Relaxed structures from a DFT study of one Al atom on free-standing monolayer 1H-WSe2 with two Se vacancies, one in each face and as close as they can be

They can include metastable forms and reference structures, such as a clean host or a free molecule. Learned potentials proposed many of the starting structures, and made any amorphous part.

A slab (AlSe52W27, net moment 1 μB), relaxed in r2SCAN+rVV10:
80
Lattice="14.8463 8.5715 0 -14.8463 8.5715 0 0 0 17" pbc="T T F"
Se -4.934 2.848 6.616
Se -1.597 2.761 6.637
Se 1.595 2.761 6.638
Se 4.931 2.848 6.616
Se -9.93 5.732 6.628
Se -6.604 5.715 6.615
Se -3.288 5.688 6.616
Se -0.001 5.678 6.627
Se 3.285 5.688 6.616
Se 6.602 5.715 6.615
Se 9.927 5.732 6.628
Se -11.659 8.573 6.638
Se -8.278 8.574 6.616
Se -4.95 8.571 6.615
Se -1.649 8.567 6.615
Se 1.647 8.567 6.615
Se 4.947 8.572 6.616
Se 8.276 8.574 6.616
Se 11.655 8.573 6.637
Se -6.597 11.432 6.615
Se -0.001 11.447 6.616
Se 6.594 11.432 6.615
Se -3.284 11.452 6.616
Se 3.282 11.453 6.616
Se -1.596 14.379 6.636
Se 1.593 14.381 6.637
W -1.485 0.856 8.321
W 1.483 0.857 8.323
W -6.595 3.807 8.278
W -3.28 3.776 8.281
W -0.001 3.763 8.302
W 3.278 3.776 8.281
W 6.593 3.807 8.278
W -11.588 6.69 8.302
W -8.261 6.67 8.281
W -4.944 6.657 8.276
W -1.647 6.655 8.28
W 1.645 6.655 8.281
W 4.941 6.658 8.277
W 8.259 6.67 8.281
W 11.586 6.69 8.302
W -9.937 9.523 8.281
W -6.61 9.523 8.276
W -3.296 9.533 8.276
W -0.001 9.529 8.278
W 3.293 9.534 8.277
W 6.608 9.523 8.277
W 9.935 9.523 8.281
W -4.941 12.39 8.28
W -1.632 12.415 8.28
W 1.63 12.415 8.281
W 4.939 12.39 8.281
W -0.002 15.428 8.32
Se -4.94 2.851 9.941
Se 4.938 2.852 9.942
Se -9.912 5.722 9.948
Se -6.6 5.714 9.941
Se -3.293 5.693 9.941
Se -0.001 5.699 9.948
Se 3.291 5.694 9.942
Se 6.598 5.714 9.941
Se 9.91 5.722 9.948
Se -8.27 8.576 9.942
Se -4.95 8.571 9.936
Se -1.65 8.57 9.94
Se 1.648 8.571 9.94
Se 4.947 8.572 9.936
Se 8.268 8.576 9.942
Se -6.599 11.429 9.94
Se -3.286 11.445 9.941
Se -0.001 11.44 9.941
Se 3.283 11.445 9.942
Se 6.596 11.43 9.941
Se -1.625 2.783 9.962
Se 1.623 2.784 9.963
Se -11.625 8.586 9.964
Se 11.622 8.586 9.963
Se -1.601 14.344 9.963
Se 1.598 14.345 9.962
Al -0.003 17.137 10.385

A slab (AlSe52W27, net moment 1 μB), relaxed in r2SCAN+rVV10:
80
Lattice="14.8463 8.5715 0 -14.8463 8.5715 0 0 0 17" pbc="T T F"
Se 1.572 2.746 6.381
Se -1.617 2.803 6.353
Se -4.94 2.876 6.352
Se 4.918 2.864 6.364
Se -9.921 5.747 6.357
Se -6.608 5.744 6.356
Se -3.298 5.724 6.353
Se -0.005 5.714 6.357
Se 3.281 5.696 6.362
Se 6.604 5.734 6.362
Se 9.938 5.762 6.365
Se -11.702 8.596 6.38
Se -8.294 8.602 6.362
Se -4.957 8.606 6.36
Se -1.653 8.595 6.355
Se 1.649 8.585 6.356
Se 4.952 8.584 6.36
Se 8.286 8.598 6.358
Se 11.683 8.616 6.368
Se -6.599 11.46 6.362
Se -3.278 11.486 6.359
Se -0.001 11.464 6.352
Se 3.287 11.462 6.353
Se 6.595 11.45 6.355
Se -1.564 14.419 6.369
Se 1.598 14.378 6.353
W 1.352 0.805 8.041
W -1.412 0.933 8.013
W -6.598 3.833 8.017
W -3.287 3.809 8.014
W -0.022 3.797 8.027
W 3.257 3.779 8.024
W 6.587 3.827 8.025
W -11.59 6.691 8.027
W -8.269 6.693 8.021
W -4.949 6.69 8.018
W -1.651 6.681 8.018
W 1.64 6.672 8.021
W 4.94 6.672 8.021
W 8.27 6.694 8.022
W 11.609 6.728 8.025
W -9.966 9.539 8.024
W -0.001 9.549 8.018
W 3.297 9.549 8.018
W 6.614 9.542 8.018
W -6.619 9.551 8.021
W -3.297 9.565 8.019
W 9.952 9.554 8.015
W -4.935 12.423 8.022
W 1.634 12.429 8.014
W 4.939 12.409 8.018
W -1.617 12.45 8.015
W 0.081 15.491 8.013
Se -1.624 2.808 9.69
Se 1.571 2.762 9.683
Se -4.94 2.877 9.677
Se 4.921 2.865 9.684
Se -9.917 5.742 9.687
Se -6.605 5.742 9.681
Se -3.298 5.721 9.68
Se -0.007 5.72 9.687
Se 3.281 5.701 9.683
Se 6.603 5.737 9.683
Se 9.936 5.762 9.683
Se -11.69 8.588 9.683
Se -8.289 8.6 9.682
Se -4.954 8.603 9.679
Se -1.653 8.596 9.68
Se 1.648 8.588 9.681
Se 4.952 8.588 9.679
Se 8.287 8.602 9.68
Se 11.688 8.631 9.668
Se -6.597 11.459 9.684
Se -3.274 11.485 9.68
Se 0 11.463 9.678
Se 3.285 11.463 9.68
Se 6.596 11.451 9.68
Se -1.549 14.416 9.668
Se 1.599 14.37 9.689
Al 0.047 0.052 10.648

A slab (AlSe52W27, net moment 1 μB), relaxed in r2SCAN+rVV10:
80
Lattice="14.8463 8.5715 0 -14.8463 8.5715 0 0 0 17" pbc="T T F"
Se 3.302 5.991 6.727
Se -8.137 8.443 6.744
Se 1.663 3.133 6.772
Se -6.561 5.637 6.832
Se -3.265 5.614 6.841
Se 6.552 5.704 6.839
Se -0.006 5.779 6.842
Se -11.546 8.5 6.825
Se -4.934 8.507 6.841
Se 8.256 8.549 6.834
Se 11.583 8.471 6.795
Se -1.677 8.562 6.827
Se 1.61 8.676 6.823
Se 4.959 8.665 6.837
Se -6.669 11.379 6.84
Se -3.364 11.391 6.825
Se -0.067 11.443 6.836
Se 6.61 11.436 6.829
Se 9.95 11.357 6.839
Se 3.257 11.482 6.834
Se -5.017 14.232 6.836
Se -1.744 14.251 6.779
Se 1.489 14.319 6.832
Se 4.916 14.271 6.848
Se -1.534 2.628 6.885
Se 4.816 2.799 6.914
W 2.884 1.797 8.5
W -3.235 3.688 8.5
W 6.54 3.792 8.5
W -0.005 3.865 8.5
W 3.232 4.294 8.5
W -8.205 6.611 8.5
W -4.919 6.589 8.5
W 8.204 6.643 8.5
W -1.664 6.663 8.5
W 1.658 6.799 8.5
W 4.939 6.764 8.5
Al -13.893 8.781 8.502
W -9.671 9.247 8.5
W 13.229 9.154 8.501
W -6.606 9.45 8.5
W -3.318 9.497 8.5
W 9.933 9.454 8.5
W -0.054 9.553 8.5
W 3.273 9.592 8.5
W 6.624 9.552 8.5
W -5.013 12.324 8.5
W 8.286 12.323 8.5
W -1.739 12.361 8.5
W 1.573 12.404 8.5
W 4.942 12.378 8.5
W -3.352 15.171 8.501
W -0.254 15.207 8.501
W 3.189 15.157 8.5
Se -1.534 2.628 10.116
Se 4.816 2.8 10.086
Se 1.663 3.133 10.229
Se -6.561 5.637 10.168
Se -3.265 5.615 10.16
Se 6.552 5.704 10.162
Se -0.006 5.779 10.159
Se -11.546 8.5 10.176
Se -4.934 8.507 10.16
Se 8.256 8.549 10.167
Se 11.582 8.471 10.206
Se -1.678 8.562 10.173
Se 1.61 8.676 10.177
Se 4.959 8.665 10.163
Se -6.67 11.379 10.16
Se -3.364 11.391 10.175
Se -0.067 11.443 10.165
Se 6.61 11.436 10.171
Se 9.95 11.357 10.162
Se 3.257 11.482 10.166
Se -5.017 14.231 10.164
Se -1.744 14.251 10.222
Se 1.49 14.319 10.169
Se 4.916 14.27 10.153
Se 3.302 5.991 10.273
Se -8.137 8.443 10.256

A slab (AlSe52W27, net moment 1 μB), relaxed in r2SCAN+rVV10:
80
Lattice="14.8463 8.5715 0 -14.8463 8.5715 0 0 0 17" pbc="T T F"
Se -3.238 5.865 6.744
Se 8.013 8.426 6.727
Se 1.707 2.693 6.832
Se -1.582 2.884 6.825
Se 3.28 5.642 6.835
Se 6.534 5.618 6.824
Se -9.811 5.674 6.836
Se -6.514 5.668 6.84
Se 0.036 5.684 6.848
Se 11.307 8.436 6.771
Se -11.464 8.498 6.779
Se -8.177 8.525 6.825
Se 4.868 8.524 6.837
Se -4.895 8.607 6.841
Se -1.595 8.634 6.832
Se 1.643 8.569 6.83
Se -9.871 11.354 6.836
Se -6.571 11.4 6.828
Se 3.32 11.437 6.834
Se 6.636 11.384 6.839
Se -3.224 11.499 6.841
Se 0.042 11.501 6.839
Se -4.996 14.239 6.842
Se 1.724 14.358 6.795
Se 10.02 11.333 6.914
Se -1.503 14.491 6.885
Al -0.652 0.712 8.501
W 0.131 3.746 8.5
W 3.324 3.723 8.501
W -3.167 4.134 8.5
W -11.457 6.646 8.501
W -8.16 6.63 8.5
W 4.908 6.601 8.5
W 8.135 6.598 8.5
W -4.875 6.687 8.5
W -1.617 6.722 8.5
W 1.662 6.653 8.5
W 9.517 9.214 8.5
W -13.037 9.31 8.501
W -9.83 9.447 8.501
W -6.559 9.512 8.5
W 3.268 9.523 8.5
W 6.525 9.457 8.5
W -3.241 9.579 8.5
W 0.037 9.577 8.5
W 11.854 10.16 8.5
W -8.24 12.31 8.5
W 4.997 12.345 8.5
W 8.298 12.33 8.5
W -4.933 12.361 8.5
W 1.698 12.437 8.5
W -1.571 12.488 8.5
W -3.339 15.196 8.5
W 0.31 15.442 8.501
Se 10.02 11.333 10.086
Se -1.504 14.491 10.116
Se 1.707 2.693 10.169
Se -1.583 2.884 10.176
Se 3.28 5.642 10.166
Se 6.534 5.618 10.177
Se -9.811 5.673 10.164
Se -6.514 5.668 10.16
Se 0.036 5.684 10.153
Se 11.306 8.436 10.229
Se -11.464 8.498 10.222
Se -8.177 8.525 10.175
Se 4.869 8.525 10.164
Se -4.894 8.607 10.16
Se -1.596 8.634 10.168
Se 1.643 8.569 10.171
Se -9.871 11.354 10.165
Se -6.571 11.4 10.173
Se 3.32 11.437 10.167
Se 6.637 11.384 10.162
Se -3.224 11.499 10.16
Se 0.042 11.501 10.162
Se -4.996 14.239 10.158
Se 1.725 14.357 10.206
Se -3.238 5.865 10.256
Se 8.013 8.426 10.273
